Relaxed structures from a DFT study of Be on Ru's site at the I1 stacking fault on (0001) in Ru (P63/mmc)

They can include metastable forms and reference structures, such as a clean host or a free molecule. Learned potentials proposed many of the starting structures, and made any amorphous part.

A guest at one site (BeRu131), relaxed in r2SCAN:
132
Lattice="8.1128 -4.6839 0 0 9.3679 0 -1.3521 0.7807 23.4827" pbc="T T T"
Ru 6.769 -3.908 2.109
Ru 2.71 -1.565 2.108
Ru 5.417 -1.566 2.11
Ru 1.358 0.777 2.122
Ru 4.062 0.778 2.108
Ru 6.768 0.777 2.113
Ru 0.008 3.118 2.109
Ru 2.712 3.118 2.106
Ru 5.414 3.118 2.112
Ru 1.359 5.462 2.112
Ru 4.063 5.46 2.113
Ru 0.007 7.802 2.106
Ru 0.007 -0.004 4.25
Ru 2.71 -0.003 4.249
Ru 1.359 2.338 4.25
Ru 0.006 4.68 4.249
Ru 5.415 4.681 4.249
Ru 4.061 -2.345 4.25
Ru 6.767 -2.345 4.259
Ru 5.413 -0.003 4.25
Ru 4.062 2.338 4.262
Ru 6.767 2.338 4.25
Ru 2.711 4.68 4.25
Ru 1.358 7.023 4.262
Ru 6.772 -3.91 6.383
Ru 2.711 -1.559 6.385
Ru 5.415 -1.565 6.389
Ru 1.359 0.777 6.393
Ru 4.058 0.774 6.385
Ru 6.767 0.777 6.383
Ru 0.011 3.116 6.383
Ru 2.704 3.117 6.383
Ru 5.413 3.118 6.39
Ru 1.358 5.463 6.39
Ru 4.063 5.461 6.383
Ru 0.005 7.81 6.383
Ru 4.063 -2.344 8.486
Ru 6.77 -2.347 8.496
Ru 0.023 0.008 8.508
Ru 2.688 0.009 8.506
Ru 5.414 -0.005 8.486
Ru 1.357 2.318 8.508
Ru 4.056 2.338 8.495
Ru 6.763 2.339 8.485
Ru 0.006 4.682 8.484
Ru 2.708 4.683 8.485
Ru 5.414 4.68 8.484
Ru 1.356 7.028 8.495
Ru 5.409 -1.561 10.656
Be 1.352 0.781 10.656
Ru 4.079 0.782 10.658
Ru 6.759 0.778 10.656
Ru -0.01 3.143 10.655
Ru 2.718 3.146 10.656
Ru 5.409 3.123 10.656
Ru 1.352 5.465 10.656
Ru 4.058 5.467 10.656
Ru 6.738 5.463 10.655
Ru -0.013 7.784 10.656
Ru 2.714 7.786 10.658
Ru 5.403 -3.118 12.827
Ru 1.347 -0.757 12.805
Ru 4.047 -0.775 12.817
Ru 6.754 -0.779 12.827
Ru 0.016 1.552 12.807
Ru 2.681 1.553 12.805
Ru 5.403 1.566 12.829
Ru 1.349 3.901 12.818
Ru 4.054 3.906 12.828
Ru 6.761 3.908 12.818
Ru -0.004 6.246 12.828
Ru 2.698 6.248 12.829
Ru 6.759 -3.896 14.928
Ru 2.693 -1.555 14.93
Ru 5.402 -1.557 14.924
Ru 1.345 0.785 14.92
Ru 4.045 0.787 14.93
Ru 6.754 0.784 14.93
Ru -0.007 3.12 14.928
Ru 2.7 3.119 14.929
Ru 5.404 3.127 14.923
Ru 1.346 5.466 14.923
Ru 4.05 5.468 14.93
Ru 0 7.812 14.929
Ru 5.404 -3.12 17.063
Ru 1.346 -0.777 17.063
Ru 4.051 -0.777 17.054
Ru 6.756 -0.778 17.063
Ru -0.006 1.565 17.064
Ru 2.698 1.565 17.063
Ru 5.402 1.565 17.063
Ru 1.346 3.906 17.05
Ru 4.05 3.907 17.063
Ru 6.756 3.907 17.05
Ru -0.006 6.249 17.063
Ru 2.698 6.249 17.063
Ru 6.755 -3.9 19.205
Ru 2.696 -1.557 19.203
Ru 5.4 -1.556 19.203
Ru 1.346 0.784 19.191
Ru 4.048 0.785 19.203
Ru 6.754 0.785 19.2
Ru -0.005 3.126 19.205
Ru 2.697 3.127 19.207
Ru 5.403 3.127 19.201
Ru 1.346 5.467 19.201
Ru 4.049 5.468 19.2
Ru -0.007 7.811 19.207
Ru 5.406 -3.122 21.331
Ru 1.35 -0.779 21.336
Ru 4.054 -0.779 21.332
Ru 6.759 -0.779 21.331
Ru -0.001 1.562 21.338
Ru 2.702 1.563 21.336
Ru 5.406 1.562 21.334
Ru 1.35 3.905 21.331
Ru 4.054 3.904 21.332
Ru 6.759 3.904 21.331
Ru -0.002 6.247 21.332
Ru 2.703 6.247 21.334
Ru 2.706 -1.563 23.465
Ru 5.411 -1.563 23.464
Ru -1.35 0.779 23.46
Ru 1.353 0.78 23.458
Ru 4.059 0.78 23.465
Ru 0.002 3.121 23.46
Ru 2.706 3.122 23.464
Ru 5.411 3.122 23.464
Ru -1.35 5.463 23.462
Ru 1.354 5.463 23.464
Ru 4.059 5.464 23.462
Ru 0.002 7.805 23.464

A guest at one site (BeRu131), relaxed in r2SCAN:
132
Lattice="8.1128 -4.6839 0 0 9.3679 0 -1.3521 0.7807 23.4827" pbc="T T T"
Ru 6.771 -3.908 2.123
Ru 2.712 -1.565 2.108
Ru 5.416 -1.566 2.11
Ru 1.359 0.776 2.112
Ru 4.062 0.777 2.123
Ru 6.768 0.777 2.11
Ru 0.007 3.119 2.112
Ru 2.711 3.119 2.112
Ru 5.416 3.118 2.108
Ru 1.362 5.458 2.123
Ru 4.063 5.461 2.109
Ru 0.006 7.803 2.109
Ru 6.767 -2.344 4.246
Ru 0.008 -0.004 4.246
Ru 2.709 -0.005 4.247
Ru 4.063 2.34 4.247
Ru 0.005 4.68 4.246
Ru 2.711 4.679 4.246
Ru 5.414 -0.003 4.256
Ru 1.36 2.338 4.266
Ru 6.767 2.34 4.251
Ru 5.414 4.681 4.258
Ru 1.358 7.022 4.258
Ru 4.061 7.022 4.251
Ru 6.772 -3.903 6.383
Ru 2.711 -1.564 6.384
Ru 5.414 -1.565 6.384
Ru 1.355 0.802 6.379
Ru 4.056 0.781 6.383
Ru 6.767 0.778 6.384
Ru 0.029 3.106 6.374
Ru 2.687 3.109 6.379
Ru 5.415 3.118 6.384
Ru 1.358 5.455 6.383
Ru 4.061 5.462 6.385
Ru 0.004 7.804 6.385
Ru 6.78 -2.354 8.486
Ru 4.061 -2.344 8.485
Ru 0.002 0.015 8.486
Ru 2.709 0.015 8.489
Ru 5.413 -0.002 8.484
Be 1.356 2.34 8.528
Ru 4.045 2.331 8.489
Ru 6.764 2.339 8.485
Ru 0.02 4.673 8.486
Ru 2.692 4.675 8.486
Ru 5.414 4.681 8.485
Ru 1.357 7.023 8.485
Ru 6.769 -3.901 10.646
Ru 4.051 0.784 10.648
Ru 1.354 5.456 10.646
Ru 2.696 -1.554 10.654
Ru 5.419 -1.556 10.653
Ru 1.349 0.755 10.668
Ru 6.761 0.769 10.653
Ru -0.014 3.13 10.67
Ru 2.725 3.139 10.668
Ru 5.398 3.126 10.654
Ru 4.054 5.455 10.653
Ru 0.007 7.813 10.653
Ru 1.348 -0.769 12.804
Ru 4.057 -0.777 12.825
Ru 6.766 -0.784 12.803
Ru -0.003 1.564 12.821
Ru 2.699 1.564 12.821
Ru 5.405 1.559 12.825
Ru 1.349 3.904 12.821
Ru 4.045 3.901 12.804
Ru 6.753 3.907 12.826
Ru 2.697 6.25 12.826
Ru 5.403 6.243 12.825
Ru 0 6.252 12.825
Ru 6.757 -3.898 14.923
Ru 2.697 -1.557 14.929
Ru 5.405 -1.56 14.925
Ru 1.348 0.787 14.933
Ru 4.047 0.786 14.924
Ru 6.758 0.783 14.925
Ru -0.006 3.126 14.936
Ru 2.696 3.123 14.933
Ru 5.401 3.127 14.929
Ru 1.346 5.465 14.923
Ru 4.051 5.468 14.928
Ru -0.006 7.81 14.928
Ru 5.403 -3.12 17.068
Ru 1.345 -0.777 17.059
Ru 4.052 -0.776 17.064
Ru 6.756 -0.778 17.06
Ru -0.007 1.565 17.064
Ru 2.7 1.564 17.068
Ru 5.403 1.563 17.064
Ru 1.346 3.908 17.064
Ru 4.05 3.908 17.059
Ru 6.753 3.908 17.064
Ru -0.005 6.249 17.068
Ru 2.697 6.249 17.064
Ru 2.697 -1.557 19.205
Ru 5.402 -1.558 19.203
Ru 1.345 0.785 19.205
Ru 4.048 0.785 19.201
Ru 6.754 0.785 19.203
Ru -0.007 3.127 19.212
Ru 2.697 3.127 19.205
Ru 5.401 3.127 19.205
Ru 1.346 5.47 19.2
Ru 4.049 5.469 19.204
Ru 6.753 5.468 19.2
Ru -0.007 7.81 19.204
Ru 5.408 -3.122 21.336
Ru 1.35 -0.778 21.332
Ru 4.054 -0.779 21.335
Ru 6.76 -0.78 21.327
Ru -0.003 1.562 21.33
Ru 2.703 1.562 21.337
Ru 5.406 1.562 21.335
Ru 1.35 3.906 21.33
Ru 4.053 3.904 21.332
Ru 6.758 3.906 21.335
Ru -0.001 6.246 21.336
Ru 2.701 6.247 21.335
Ru 2.706 -1.563 23.465
Ru 5.412 -1.563 23.46
Ru -1.35 0.781 23.458
Ru 1.354 0.781 23.462
Ru 4.056 0.781 23.464
Ru 0.003 3.121 23.477
Ru 2.705 3.121 23.462
Ru 5.411 3.122 23.465
Ru -1.349 5.462 23.46
Ru 1.352 5.463 23.458
Ru 4.06 5.464 23.465
Ru 0.002 7.804 23.465

A guest at one site (BeRu131), relaxed in r2SCAN:
132
Lattice="8.1128 -4.6839 0 0 9.3679 0 -1.3521 0.7807 23.4827" pbc="T T T"
Ru 2.713 -1.565 2.112
Ru 5.415 -1.565 2.117
Ru 1.359 0.777 2.129
Ru 4.064 0.775 2.112
Ru 6.769 0.776 2.11
Ru 0.009 3.121 2.113
Ru 2.71 3.12 2.11
Ru 5.415 3.118 2.116
Ru 1.359 5.461 2.116
Ru 4.065 5.46 2.11
Ru 6.767 5.458 2.113
Ru 0.006 7.803 2.11
Ru 0.026 0.008 4.244
Ru 2.692 0.007 4.244
Ru 1.359 2.315 4.244
Ru 4.063 -2.345 4.252
Ru 6.769 -2.346 4.254
Ru 5.415 -0.004 4.252
Ru 4.06 2.338 4.253
Ru 6.766 2.338 4.252
Ru 0.007 4.681 4.252
Ru 2.711 4.681 4.252
Ru 5.414 4.68 4.252
Ru 1.357 7.025 4.253
Ru 6.783 -3.899 6.38
Ru 2.696 -1.556 6.382
Ru 5.413 -1.564 6.38
Be 1.357 0.778 6.36
Ru 4.048 0.785 6.382
Ru 6.767 0.777 6.38
Ru 0.007 3.102 6.38
Ru 2.71 3.101 6.38
Ru 5.417 3.12 6.38
Ru 1.359 5.459 6.38
Ru 4.063 5.461 6.38
Ru 0.021 7.812 6.38
Ru 4.063 -2.344 8.482
Ru 6.764 -2.344 8.481
Ru 0.034 0.013 8.485
Ru 2.678 0.015 8.487
Ru 5.413 -0.005 8.482
Ru 1.358 2.306 8.485
Ru 4.061 2.341 8.481
Ru 6.765 2.339 8.481
Ru 0.006 4.682 8.482
Ru 2.709 4.682 8.481
Ru 5.413 4.68 8.482
Ru 1.355 7.022 8.481
Ru 5.4 -1.556 10.649
Ru 1.352 0.781 10.64
Ru 5.418 3.13 10.646
Ru 1.351 5.453 10.646
Ru 2.721 -1.551 10.65
Ru 4.056 0.761 10.65
Ru 6.762 0.782 10.654
Ru 0.016 3.136 10.654
Ru 2.689 3.133 10.653
Ru 6.757 5.444 10.654
Ru 4.056 5.463 10.654
Ru -0.016 7.815 10.653
Ru 5.406 -3.121 12.819
Ru 1.348 -0.779 12.826
Ru 4.052 -0.778 12.822
Ru 6.758 -0.779 12.819
Ru -0.007 1.565 12.827
Ru 2.701 1.564 12.826
Ru 5.401 1.564 12.821
Ru 1.349 3.905 12.823
Ru 4.051 3.904 12.821
Ru 6.758 3.906 12.823
Ru -0.003 6.25 12.821
Ru 2.698 6.25 12.821
Ru 6.756 -3.897 14.933
Ru 2.697 -1.558 14.933
Ru 5.405 -1.559 14.931
Ru 1.345 0.785 14.925
Ru 4.05 0.785 14.933
Ru 6.754 0.785 14.93
Ru -0.007 3.124 14.933
Ru 2.699 3.125 14.935
Ru 5.401 3.125 14.93
Ru 1.346 5.47 14.93
Ru 4.049 5.468 14.93
Ru -0.005 7.81 14.935
Ru 5.401 -3.119 17.064
Ru 1.346 -0.776 17.066
Ru 4.051 -0.777 17.064
Ru 6.754 -0.776 17.064
Ru -0.004 1.564 17.074
Ru 2.697 1.564 17.066
Ru 5.404 1.564 17.066
Ru 1.346 3.908 17.063
Ru 4.05 3.908 17.065
Ru 6.753 3.906 17.063
Ru -0.007 6.249 17.065
Ru 2.699 6.248 17.066
Ru 6.755 -3.899 19.203
Ru 2.696 -1.557 19.206
Ru 5.402 -1.557 19.206
Ru 1.345 0.785 19.201
Ru 4.048 0.786 19.206
Ru 6.754 0.785 19.207
Ru -0.007 3.125 19.203
Ru 2.698 3.126 19.208
Ru 5.401 3.126 19.205
Ru 1.345 5.469 19.205
Ru 4.049 5.468 19.207
Ru -0.006 7.811 19.208
Ru 5.407 -3.122 21.333
Ru 1.35 -0.777 21.334
Ru 4.056 -0.78 21.337
Ru 6.76 -0.779 21.333
Ru -0.002 1.562 21.347
Ru 2.7 1.562 21.334
Ru 5.407 1.563 21.338
Ru 1.35 3.904 21.332
Ru 4.053 3.905 21.338
Ru 6.759 3.905 21.332
Ru -0.003 6.247 21.338
Ru 2.702 6.246 21.338
Ru 2.706 -1.563 23.464
Ru 5.413 -1.564 23.473
Ru -1.35 0.78 23.465
Ru 1.353 0.78 23.466
Ru 4.059 0.78 23.464
Ru 0.002 3.121 23.465
Ru 2.705 3.119 23.474
Ru 5.411 3.121 23.464
Ru -1.35 5.463 23.465
Ru 1.355 5.464 23.464
Ru 4.059 5.464 23.465
Ru 0.003 7.808 23.474

A guest at one site (BeRu131), relaxed in r2SCAN:
132
Lattice="8.1128 -4.6839 0 0 9.3679 0 -1.3521 0.7807 23.4827" pbc="T T T"
Ru 6.78 -3.899 2.107
Ru 5.415 -1.565 2.107
Be 1.359 0.777 2.113
Ru 4.054 0.785 2.109
Ru 6.769 0.776 2.108
Ru 0.006 3.104 2.107
Ru 2.716 3.105 2.108
Ru 5.418 3.119 2.108
Ru 1.36 5.458 2.108
Ru 4.064 5.46 2.108
Ru 0.021 7.805 2.108
Ru 2.699 7.807 2.109
Ru 4.064 -2.345 4.244
Ru 6.77 -2.348 4.24
Ru 0.026 0.006 4.247
Ru 2.693 0.006 4.25
Ru 5.415 -0.005 4.244
Ru 1.36 2.317 4.247
Ru 4.06 2.337 4.241
Ru 6.767 2.338 4.243
Ru 0.008 4.68 4.244
Ru 2.711 4.68 4.243
Ru 5.416 4.679 4.244
Ru 1.358 7.026 4.241
Ru 6.769 -3.907 6.376
Ru 2.711 -1.565 6.377
Ru 5.416 -1.565 6.371
Ru 1.357 0.778 6.363
Ru 4.062 0.777 6.377
Ru 6.767 0.777 6.378
Ru 0.007 3.118 6.376
Ru 2.709 3.117 6.379
Ru 5.415 3.119 6.369
Ru 1.359 5.461 6.369
Ru 4.063 5.461 6.378
Ru 0.008 7.805 6.379
Ru 4.061 -2.344 8.483
Ru 6.767 -2.346 8.475
Ru 0.004 -0.003 8.486
Ru 2.708 -0.002 8.484
Ru 5.413 -0.002 8.483
Ru 1.356 2.34 8.486
Ru 4.06 2.339 8.474
Ru 6.766 2.339 8.483
Ru 0.005 4.681 8.484
Ru 2.709 4.681 8.483
Ru 5.413 4.681 8.484
Ru 1.356 7.024 8.474
Ru 1.355 0.779 10.639
Ru 2.703 -1.558 10.658
Ru 5.411 -1.563 10.656
Ru 4.053 0.78 10.658
Ru 6.761 0.78 10.651
Ru 0.001 3.127 10.658
Ru 2.703 3.121 10.662
Ru 5.409 3.126 10.651
Ru 1.35 5.463 10.651
Ru 4.057 5.464 10.651
Ru 6.758 5.462 10.658
Ru 0.001 7.808 10.662
Ru 5.404 -3.12 12.825
Ru 4.053 -0.779 12.824
Ru 6.756 -0.777 12.825
Ru -0.003 1.563 12.831
Ru 2.7 1.566 12.826
Ru 5.404 1.563 12.827
Ru 1.349 3.907 12.824
Ru 4.051 3.906 12.826
Ru 6.756 3.904 12.824
Ru -0.005 6.249 12.826
Ru 2.7 6.248 12.827
Ru 1.346 8.589 12.826
Ru 6.756 -3.899 14.93
Ru 2.697 -1.558 14.934
Ru 5.402 -1.558 14.935
Ru 1.345 0.785 14.928
Ru 4.05 0.785 14.934
Ru 6.754 0.784 14.934
Ru -0.006 3.125 14.93
Ru 2.697 3.125 14.936
Ru 5.402 3.125 14.933
Ru 1.346 5.469 14.933
Ru 4.05 5.469 14.934
Ru -0.006 7.811 14.936
Ru 5.403 -3.119 17.065
Ru 1.344 -0.775 17.065
Ru 4.051 -0.778 17.068
Ru 6.755 -0.777 17.065
Ru -0.006 1.565 17.083
Ru 2.696 1.565 17.065
Ru 5.402 1.565 17.07
Ru 1.346 3.907 17.062
Ru 4.048 3.907 17.069
Ru 6.755 3.907 17.062
Ru 2.698 6.249 17.07
Ru -0.007 6.25 17.069
Ru 6.754 -3.899 19.208
Ru 2.696 -1.557 19.207
Ru 5.402 -1.557 19.217
Ru 1.344 0.785 19.208
Ru 4.049 0.786 19.207
Ru 6.752 0.785 19.207
Ru -0.007 3.127 19.208
Ru 2.695 3.126 19.219
Ru 5.402 3.126 19.206
Ru 1.345 5.469 19.206
Ru 4.048 5.47 19.207
Ru -0.007 7.813 19.219
Ru 1.351 -0.778 21.336
Ru 4.053 -0.779 21.343
Ru 6.761 -0.778 21.335
Ru 2.701 1.561 21.336
Ru 5.407 1.563 21.337
Ru 1.348 3.905 21.334
Ru 4.053 3.904 21.343
Ru 6.758 3.906 21.334
Ru -0.003 6.247 21.343
Ru 2.702 6.246 21.337
Ru 5.407 6.244 21.335
Ru -0.003 1.563 21.351
Ru 2.707 -1.562 23.466
Ru 5.414 -1.564 23.467
Ru -1.33 0.79 23.462
Ru 1.334 0.791 23.462
Ru 4.058 0.779 23.466
Ru 0.003 3.099 23.462
Ru 2.703 3.12 23.468
Ru 5.41 3.121 23.465
Ru -1.349 5.464 23.465
Ru 1.354 5.464 23.465
Ru 4.058 5.462 23.465
Ru 0.002 7.809 23.468

A guest at one site (BeRu131), relaxed in r2SCAN:
132
Lattice="8.1128 -4.6839 0 0 9.3679 0 -1.3521 0.7807 23.4827" pbc="T T T"
Ru 6.789 -3.92 2.108
Ru 2.71 -1.565 2.102
Ru 5.415 -1.566 2.103
Ru 1.339 0.767 2.11
Ru 4.064 0.777 2.105
Ru 6.768 0.776 2.104
Ru 0.008 3.116 2.102
Ru 2.712 3.118 2.104
Ru 5.418 3.119 2.102
Ru 1.359 5.46 2.105
Ru 4.064 5.462 2.103
Ru 0.006 7.825 2.11
Ru 4.063 -2.346 4.24
Ru 6.765 -2.348 4.244
Ru 0.006 -0.004 4.227
Ru 2.711 -0.001 4.245
Ru 5.414 -0.003 4.245
Ru 1.36 2.337 4.247
Ru 4.063 2.338 4.238
Ru 6.769 2.337 4.247
Ru 0.006 4.68 4.238
Ru 2.71 4.681 4.245
Ru 5.416 4.683 4.244
Ru 1.357 7.02 4.245
Ru 6.768 -3.907 6.376
Ru 2.711 -1.565 6.369
Ru 5.416 -1.565 6.377
Ru 1.358 0.776 6.376
Ru 4.063 0.776 6.377
Ru 6.766 0.777 6.378
Ru 0.007 3.117 6.367
Ru 2.71 3.12 6.378
Ru 5.417 3.12 6.367
Ru 1.36 5.461 6.377
Ru 4.063 5.46 6.377
Ru 0.007 7.804 6.376
Ru 4.06 -2.344 8.484
Ru 6.766 -2.347 8.486
Ru 0.005 -0.003 8.474
Ru 2.709 -0.001 8.486
Ru 5.413 -0.003 8.483
Ru 1.356 2.339 8.487
Ru 4.063 2.34 8.483
Ru 6.765 2.34 8.487
Ru 0.005 4.68 8.483
Ru 2.709 4.681 8.483
Ru 5.416 4.682 8.486
Ru 1.355 7.023 8.486
Ru 6.76 -3.903 10.67
Ru 2.707 -1.563 10.654
Ru 5.407 -1.565 10.654
Ru 1.354 0.786 10.659
Ru 4.054 0.781 10.656
Ru 6.762 0.786 10.654
Ru 0.004 3.121 10.654
Ru 2.7 3.119 10.654
Ru 5.412 3.12 10.654
Ru 1.351 5.466 10.656
Ru 4.059 5.468 10.654
Ru -0.004 7.802 10.659
Ru 5.407 -3.122 12.823
Ru 1.348 -0.778 12.828
Ru 4.052 -0.778 12.828
Ru 6.757 -0.777 12.829
Ru -0.004 1.565 12.824
Ru 2.699 1.563 12.827
Ru 5.404 1.563 12.828
Ru 1.348 3.906 12.828
Ru 4.051 3.905 12.829
Ru 6.756 3.905 12.824
Ru -0.004 6.249 12.827
Ru 2.7 6.248 12.828
Ru 6.755 -3.9 14.947
Ru 2.696 -1.557 14.936
Ru 5.404 -1.559 14.931
Ru 1.345 0.783 14.933
Ru 4.051 0.784 14.937
Ru 6.755 0.782 14.937
Ru -0.007 3.126 14.932
Ru 2.7 3.127 14.937
Ru 5.402 3.127 14.932
Ru 1.347 5.468 14.937
Ru 4.052 5.468 14.931
Ru -0.006 7.812 14.933
Ru 5.402 -3.119 17.069
Ru 1.344 -0.776 17.078
Ru 4.051 -0.777 17.068
Ru 6.755 -0.78 17.079
Ru -0.005 1.565 17.068
Ru 2.697 1.564 17.068
Ru 5.401 1.565 17.068
Ru 1.346 3.908 17.068
Ru 4.052 3.908 17.079
Ru 6.755 3.906 17.068
Ru -0.006 6.25 17.068
Ru 2.698 6.248 17.068
Ru 6.754 -3.899 19.222
Ru 2.696 -1.557 19.214
Ru 5.4 -1.557 19.207
Ru 1.344 0.786 19.207
Ru 4.049 0.785 19.207
Ru 6.753 0.784 19.214
Ru -0.006 3.125 19.207
Ru 2.698 3.128 19.214
Ru 5.403 3.126 19.207
Ru 1.344 5.469 19.207
Ru 4.049 5.47 19.207
Ru -0.008 7.811 19.207
Ru 5.427 -3.133 21.332
Ru 1.346 -0.777 21.341
Ru 4.052 -0.778 21.337
Ru 6.759 -0.782 21.34
Ru -0.024 1.553 21.332
Ru 2.702 1.563 21.337
Ru 5.405 1.562 21.337
Ru 1.35 3.906 21.337
Ru 4.057 3.906 21.34
Ru 6.756 3.928 21.332
Ru -0.003 6.247 21.337
Ru 2.7 6.248 21.337
Ru 2.708 -1.563 23.462
Ru 5.424 -1.568 23.46
Be -1.35 0.779 23.469
Ru 1.34 0.773 23.462
Ru 4.058 0.78 23.462
Ru -0.012 3.116 23.462
Ru 2.704 3.121 23.462
Ru 5.409 3.137 23.462
Ru -1.351 5.466 23.462
Ru 1.353 5.464 23.462
Ru 4.07 5.455 23.46
Ru 0.001 7.821 23.462
